Relaxed structures from a DFT study of an ordered alloy with Cd on 1 of 8 Al sites in AlN (P63mc); wurtzite structure, neutral Al7CdN8 cell of symmetry P3m1, in tension along [0001]

They can include metastable forms, forms that only their symmetry keeps from distorting, and reference structures, such as a clean host or a free molecule. Many lattices were held, and may come from another functional.

The crystal with its guest (Al7CdN8, net moment 1 μB), relaxed in r2SCAN with its tensile strain held at 1% and its other strains free:
{"group": "P3m1", "cell": {"a": 6.298, "c": 5.153}, "sites": [["Al", "1a", 0, 0, 0.5041], ["Al", "3d", 0.0075, 0.5037, 0.5002], ["Al", "3d", 0.1655, 0.3311, 0.9999], ["Cd", "1c", "2/3", "1/3", 0.9932], ["N", "1a", 0, 0, 0.1263], ["N", "1c", "2/3", "1/3", 0.5643], ["N", "3d", 0.0394, 0.5197, 0.1364], ["N", "3d", 0.1657, 0.3313, 0.6288]]}

The crystal with its guest (Al7CdN8, net moment 1 μB), relaxed in r2SCAN with its tensile strain held at 2.5% and its other strains free:
{"group": "P3m1", "cell": {"a": 6.274, "c": 5.23}, "sites": [["Al", "1c", "2/3", "1/3", 0.5039], ["Al", "3d", 0.1633, 0.3266, 0.4991], ["Al", "3d", 0.3357, 0.1678, 0.999], ["Cd", "1b", "1/3", "2/3", 0.9857], ["N", "1b", "1/3", "2/3", 0.5654], ["N", "1c", "2/3", "1/3", 0.1277], ["N", "3d", 0.1474, 0.2949, 0.1384], ["N", "3d", 0.335, 0.1675, 0.6306]]}

The crystal with its guest (Al7CdN8, net moment 1 μB), relaxed in r2SCAN with its tensile strain held at 5% and its other strains free:
{"group": "P3m1", "cell": {"a": 6.244, "c": 5.357}, "sites": [["Al", "1c", "2/3", "1/3", 0.5043], ["Al", "3d", 0.1635, 0.3271, 0.4974], ["Al", "3d", 0.3356, 0.1678, 0.9984], ["Cd", "1b", "1/3", "2/3", 0.9763], ["N", "1b", "1/3", "2/3", 0.5665], ["N", "1c", "2/3", "1/3", 0.1288], ["N", "3d", 0.1481, 0.2963, 0.1409], ["N", "3d", 0.3345, 0.1672, 0.6326]]}

The crystal with its guest (Al7CdN8, net moment 1 μB), relaxed in r2SCAN with its tensile strain held at 7.5% and its other strains free:
{"group": "P3m1", "cell": {"a": 6.223, "c": 5.485}, "sites": [["Al", "1a", 0, 0, 0.4944], ["Al", "3d", 0.0063, 0.5031, 0.504], ["Al", "3d", 0.1656, 0.3313, 0.0015], ["Cd", "1c", "2/3", "1/3", 0.0293], ["N", "1a", 0, 0, 0.871], ["N", "1c", "2/3", "1/3", 0.4332], ["N", "3d", 0.0359, 0.518, 0.8575], ["N", "3d", 0.1664, 0.3328, 0.3664]]}

The crystal with its guest (Al7CdN8, net moment 1 μB), relaxed in r2SCAN with its tensile strain held at 10% and its other strains free:
{"group": "P3m1", "cell": {"a": 6.207, "c": 5.612}, "sites": [["Al", "1a", 0, 0, 0.4912], ["Al", "3d", 0.0063, 0.5031, 0.505], ["Al", "3d", 0.1658, 0.3315, 0.0003], ["Cd", "1c", "2/3", "1/3", 0.0356], ["N", "1a", 0, 0, 0.8724], ["N", "1c", "2/3", "1/3", 0.4331], ["N", "3d", 0.0346, 0.5173, 0.8563], ["N", "3d", 0.1667, 0.3334, 0.3663]]}

The crystal with its guest (Al7CdN8, net moment 1 μB), relaxed in r2SCAN with its tensile strain held at 15% and its other strains free:
{"group": "P3m1", "cell": {"a": 6.208, "c": 5.867}, "sites": [["Al", "1a", 0, 0, 0.66], ["Al", "3d", 0.0068, 0.5034, 0.4933], ["Al", "3d", 0.1729, 0.3459, 0.9952], ["Cd", "1c", "2/3", "1/3", 0.9547], ["N", "1a", 0, 0, 0.9986], ["N", "1c", "2/3", "1/3", 0.5669], ["N", "3d", 0.0315, 0.5158, 0.1452], ["N", "3d", 0.1737, 0.3474, 0.6342]]}

The crystal with its guest (Al7CdN8, net moment 1 μB), relaxed in r2SCAN with its tensile strain held at 13.75% and its other strains free:
{"group": "P3m1", "cell": {"a": 6.194, "c": 5.804}, "sites": [["Al", "1c", "2/3", "1/3", 0.5353], ["Al", "3d", 0.1637, 0.3274, 0.4925], ["Al", "3d", 0.334, 0.167, 0.0036], ["Cd", "1b", "1/3", "2/3", 0.9575], ["N", "1b", "1/3", "2/3", 0.5675], ["N", "1c", "2/3", "1/3", 0.107], ["N", "3d", 0.1503, 0.3007, 0.1448], ["N", "3d", 0.3299, 0.1649, 0.6313]]}

The crystal with its guest (Al7CdN8, net moment 1 μB), relaxed in r2SCAN with its tensile strain held at 12.5% and its other strains free:
{"group": "P3m1", "cell": {"a": 6.196, "c": 5.74}, "sites": [["Al", "1b", "1/3", "2/3", 0.5197], ["Al", "3d", 0.0014, 0.5007, 0.0021], ["Al", "3d", 0.3394, 0.1697, 0.4936], ["Cd", "1a", 0, 0, 0.9599], ["N", "1a", 0, 0, 0.5677], ["N", "1b", "1/3", "2/3", 0.1191], ["N", "3d", 0.3667, 0.1833, 0.1445], ["N", "3d", 0.5008, 0.0016, 0.6323]]}

The crystal with its guest (Al7CdN8, net moment 1 μB), relaxed in PBEsol with its tensile strain held at 1% and its other strains free:
{"group": "P3m1", "cell": {"a": 6.307, "c": 5.157}, "sites": [["Al", "1a", 0, 0, 0.5036], ["Al", "3d", 0.0077, 0.5038, 0.5005], ["Al", "3d", 0.1653, 0.3307, 0.9996], ["Cd", "1c", "2/3", "1/3", 0.9944], ["N", "1a", 0, 0, 0.1262], ["N", "1c", "2/3", "1/3", 0.5668], ["N", "3d", 0.038, 0.519, 0.1358], ["N", "3d", 0.1656, 0.3312, 0.6284]]}

The crystal with its guest (Al7CdN8, net moment 1 μB), relaxed in PBEsol with its tensile strain held at 2.5% and its other strains free:
{"group": "P3m1", "cell": {"a": 6.283, "c": 5.234}, "sites": [["Al", "1a", 0, 0, 0.5032], ["Al", "3d", 0.007, 0.5035, 0.4994], ["Al", "3d", 0.1653, 0.3307, 0.9985], ["Cd", "1c", "2/3", "1/3", 0.987], ["N", "1a", 0, 0, 0.1279], ["N", "1c", "2/3", "1/3", 0.5678], ["N", "3d", 0.0372, 0.5186, 0.138], ["N", "3d", 0.1658, 0.3315, 0.6301]]}

The crystal with its guest (Al7CdN8, net moment 1 μB), relaxed in PBEsol with its tensile strain held at 5% and its other strains free:
{"group": "P3m1", "cell": {"a": 6.249, "c": 5.361}, "sites": [["Al", "1b", "1/3", "2/3", 0.503], ["Al", "3d", 0.0025, 0.5012, 0.9975], ["Al", "3d", 0.3398, 0.1699, 0.4977], ["Cd", "1a", 0, 0, 0.9779], ["N", "1a", 0, 0, 0.5696], ["N", "1b", "1/3", "2/3", 0.1291], ["N", "3d", 0.0014, 0.5007, 0.6322], ["N", "3d", 0.3691, 0.1846, 0.1408]]}

The crystal with its guest (Al7CdN8, net moment 1 μB), relaxed in PBEsol with its tensile strain held at 7.5% and its other strains free:
{"group": "P3m1", "cell": {"a": 6.225, "c": 5.489}, "sites": [["Al", "1c", "2/3", "1/3", 0.5042], ["Al", "3d", 0.1635, 0.3269, 0.496], ["Al", "3d", 0.3356, 0.1678, 0.9974], ["Cd", "1b", "1/3", "2/3", 0.9712], ["N", "1b", "1/3", "2/3", 0.5704], ["N", "1c", "2/3", "1/3", 0.1296], ["N", "3d", 0.1494, 0.2987, 0.1425], ["N", "3d", 0.3341, 0.167, 0.6336]]}

The crystal with its guest (Al7CdN8, net moment 1 μB), relaxed in PBEsol with its tensile strain held at 10% and its other strains free:
{"group": "P3m1", "cell": {"a": 6.207, "c": 5.616}, "sites": [["Al", "1a", 0, 0, 0.5062], ["Al", "3d", 0.0064, 0.5032, 0.4948], ["Al", "3d", 0.1656, 0.3313, 0.9979], ["Cd", "1c", "2/3", "1/3", 0.9663], ["N", "1a", 0, 0, 0.1289], ["N", "1c", "2/3", "1/3", 0.5711], ["N", "3d", 0.0335, 0.5168, 0.1437], ["N", "3d", 0.1666, 0.3332, 0.634]]}

The crystal with its guest (Al7CdN8, net moment 1 μB), relaxed in PBEsol with its tensile strain held at 12.5% and its other strains free:
{"group": "P3m1", "cell": {"a": 6.196, "c": 5.744}, "sites": [["Al", "1b", "1/3", "2/3", 0.5117], ["Al", "3d", 0.0018, 0.5009, 0], ["Al", "3d", 0.3396, 0.1698, 0.4941], ["Cd", "1a", 0, 0, 0.9616], ["N", "1a", 0, 0, 0.5715], ["N", "1b", "1/3", "2/3", 0.1254], ["N", "3d", 0.3656, 0.1828, 0.1443], ["N", "3d", 0.5004, 0.0008, 0.6329]]}

The crystal with its guest (Al7CdN8, net moment 1 μB), relaxed in PBEsol with its tensile strain held at 15% and its other strains free:
{"group": "P3m1", "cell": {"a": 6.213, "c": 5.872}, "sites": [["Al", "1c", "2/3", "1/3", 0.6583], ["Al", "3d", 0.1632, 0.3263, 0.4923], ["Al", "3d", 0.3204, 0.1602, 0.9939], ["Cd", "1b", "1/3", "2/3", 0.956], ["N", "1b", "1/3", "2/3", 0.57], ["N", "1c", "2/3", "1/3", 0.9976], ["N", "3d", 0.1516, 0.3031, 0.1462], ["N", "3d", 0.3183, 0.1591, 0.635]]}

The crystal with its guest (Al7CdN8, net moment 1 μB), relaxed in PBEsol with its tensile strain held at 14.68% and its other strains free:
{"group": "P3m1", "cell": {"a": 6.19, "c": 5.855}, "sites": [["Al", "1a", 0, 0, 0.5252], ["Al", "3d", 0.0061, 0.5031, 0.4929], ["Al", "3d", 0.1661, 0.3322, 0.0035], ["Cd", "1c", "2/3", "1/3", 0.9566], ["N", "1a", 0, 0, 0.1152], ["N", "1c", "2/3", "1/3", 0.571], ["N", "3d", 0.0307, 0.5154, 0.1449], ["N", "3d", 0.168, 0.336, 0.6306]]}

The crystal with its guest (Al7CdN8, net moment 1 μB), relaxed in PBEsol with its tensile strain held at 14.37% and its other strains free:
{"group": "P3m1", "cell": {"a": 6.192, "c": 5.84}, "sites": [["Al", "1c", "2/3", "1/3", 0.5298], ["Al", "3d", 0.1636, 0.3272, 0.4924], ["Al", "3d", 0.3343, 0.1671, 0.0022], ["Cd", "1b", "1/3", "2/3", 0.9575], ["N", "1b", "1/3", "2/3", 0.5708], ["N", "1c", "2/3", "1/3", 0.1115], ["N", "3d", 0.1511, 0.3022, 0.145], ["N", "3d", 0.3301, 0.1651, 0.6319]]}

The crystal with its guest (Al7CdN8, net moment 1 μB), relaxed in PBEsol with its tensile strain held at 13.75% and its other strains free:
{"group": "P3m1", "cell": {"a": 6.193, "c": 5.808}, "sites": [["Al", "1b", "1/3", "2/3", 0.5235], ["Al", "3d", 0.0013, 0.5006, 0.0013], ["Al", "3d", 0.3396, 0.1698, 0.493], ["Cd", "1a", 0, 0, 0.9586], ["N", "1a", 0, 0, 0.5707], ["N", "1b", "1/3", "2/3", 0.1164], ["N", "3d", 0.3648, 0.1824, 0.1448], ["N", "3d", 0.5012, 0.0024, 0.6325]]}

The crystal with its guest (Al7CdN8, net moment 1 μB), relaxed in RPBE with its tensile strain held at 1% and its other strains free:
{"group": "P3m1", "cell": {"a": 6.385, "c": 5.228}, "sites": [["Al", "1a", 0, 0, 0.4955], ["Al", "3d", 0.0077, 0.5039, 0.5001], ["Al", "3d", 0.1656, 0.3312, 0], ["Cd", "1c", "2/3", "1/3", 0.0072], ["N", "1a", 0, 0, 0.8735], ["N", "1c", "2/3", "1/3", 0.4367], ["N", "3d", 0.0399, 0.5199, 0.8633], ["N", "3d", 0.1657, 0.3313, 0.371]]}

The crystal with its guest (Al7CdN8, net moment 1 μB), relaxed in RPBE with its tensile strain held at 2.5% and its other strains free:
{"group": "P3m1", "cell": {"a": 6.363, "c": 5.306}, "sites": [["Al", "1b", "1/3", "2/3", 0.5043], ["Al", "3d", 0.0021, 0.5011, 0.9992], ["Al", "3d", 0.3404, 0.1702, 0.4988], ["Cd", "1a", 0, 0, 0.9858], ["N", "1a", 0, 0, 0.5642], ["N", "1b", "1/3", "2/3", 0.1278], ["N", "3d", 0.0017, 0.5009, 0.6306], ["N", "3d", 0.3725, 0.1863, 0.1387]]}

The crystal with its guest (Al7CdN8, net moment 1 μB), relaxed in RPBE with its tensile strain held at 5% and its other strains free:
{"group": "P3m1", "cell": {"a": 6.332, "c": 5.435}, "sites": [["Al", "1c", "2/3", "1/3", 0.4949], ["Al", "3d", 0.1634, 0.3269, 0.5027], ["Al", "3d", 0.3354, 0.1677, 0.0014], ["Cd", "1b", "1/3", "2/3", 0.0235], ["N", "1b", "1/3", "2/3", 0.4344], ["N", "1c", "2/3", "1/3", 0.8712], ["N", "3d", 0.1478, 0.2955, 0.8589], ["N", "3d", 0.3345, 0.1672, 0.3677]]}

The crystal with its guest (Al7CdN8, net moment 1 μB), relaxed in RPBE with its tensile strain held at 7.5% and its other strains free:
{"group": "P3m1", "cell": {"a": 6.311, "c": 5.565}, "sites": [["Al", "1b", "1/3", "2/3", 0.5072], ["Al", "3d", 0.0019, 0.501, 0.9991], ["Al", "3d", 0.3398, 0.1699, 0.4959], ["Cd", "1a", 0, 0, 0.9698], ["N", "1a", 0, 0, 0.5659], ["N", "1b", "1/3", "2/3", 0.1283], ["N", "3d", 0.0005, 0.5003, 0.6331], ["N", "3d", 0.3699, 0.1849, 0.1427]]}

The crystal with its guest (Al7CdN8, net moment 1 μB), relaxed in RPBE with its tensile strain held at 10% and its other strains free:
{"group": "P3m1", "cell": {"a": 6.297, "c": 5.694}, "sites": [["Al", "1b", "1/3", "2/3", 0.5115], ["Al", "3d", 0.0017, 0.5008, 0.0007], ["Al", "3d", 0.3397, 0.1698, 0.4949], ["Cd", "1a", 0, 0, 0.9643], ["N", "1a", 0, 0, 0.5662], ["N", "1b", "1/3", "2/3", 0.1258], ["N", "3d", 0.3687, 0.1844, 0.1437], ["N", "3d", 0.5001, 0.0003, 0.6328]]}

The crystal with its guest (Al7CdN8, net moment 1 μB), relaxed in RPBE with its tensile strain held at 12.81% and its other strains free:
{"group": "P3m1", "cell": {"a": 6.287, "c": 5.84}, "sites": [["Al", "1a", 0, 0, 0.4729], ["Al", "3d", 0.0061, 0.5031, 0.5066], ["Al", "3d", 0.1661, 0.3322, 0.9951], ["Cd", "1c", "2/3", "1/3", 0.0418], ["N", "1a", 0, 0, 0.8856], ["N", "1c", "2/3", "1/3", 0.4339], ["N", "3d", 0.0337, 0.5168, 0.8555], ["N", "3d", 0.1678, 0.3356, 0.37]]}

The crystal with its guest (Al7CdN8, net moment 1 μB), relaxed in RPBE with its tensile strain held at 12.5% and its other strains free:
{"group": "P3m1", "cell": {"a": 6.287, "c": 5.823}, "sites": [["Al", "1b", "1/3", "2/3", 0.5276], ["Al", "3d", 0.0011, 0.5006, 0.0037], ["Al", "3d", 0.3395, 0.1698, 0.4934], ["Cd", "1a", 0, 0, 0.959], ["N", "1a", 0, 0, 0.566], ["N", "1b", "1/3", "2/3", 0.1139], ["N", "3d", 0.3673, 0.1836, 0.1444], ["N", "3d", 0.5011, 0.0023, 0.631]]}

The crystal with its guest (Al7CdN8, net moment 1 μB), relaxed in RPBE with its tensile strain held at 11.83% and its other strains free:
{"group": "P3m1", "cell": {"a": 6.288, "c": 5.789}, "sites": [["Al", "1c", "2/3", "1/3", 0.4805], ["Al", "3d", 0.1635, 0.327, 0.5062], ["Al", "3d", 0.3345, 0.1672, 0.9973], ["Cd", "1b", "1/3", "2/3", 0.0393], ["N", "1b", "1/3", "2/3", 0.4337], ["N", "1c", "2/3", "1/3", 0.8797], ["N", "3d", 0.1495, 0.2991, 0.856], ["N", "3d", 0.3318, 0.1659, 0.368]]}

The crystal with its guest (Al7CdN8, net moment 1 μB), relaxed in RPBE with its tensile strain held at 12.21% and its other strains free:
{"group": "P3m1", "cell": {"a": 6.287, "c": 5.808}, "sites": [["Al", "1a", 0, 0, 0.5248], ["Al", "3d", 0.0063, 0.5031, 0.4936], ["Al", "3d", 0.1661, 0.3321, 0.0031], ["Cd", "1c", "2/3", "1/3", 0.9596], ["N", "1a", 0, 0, 0.116], ["N", "1c", "2/3", "1/3", 0.5659], ["N", "3d", 0.0342, 0.5171, 0.1444], ["N", "3d", 0.1676, 0.3353, 0.6314]]}
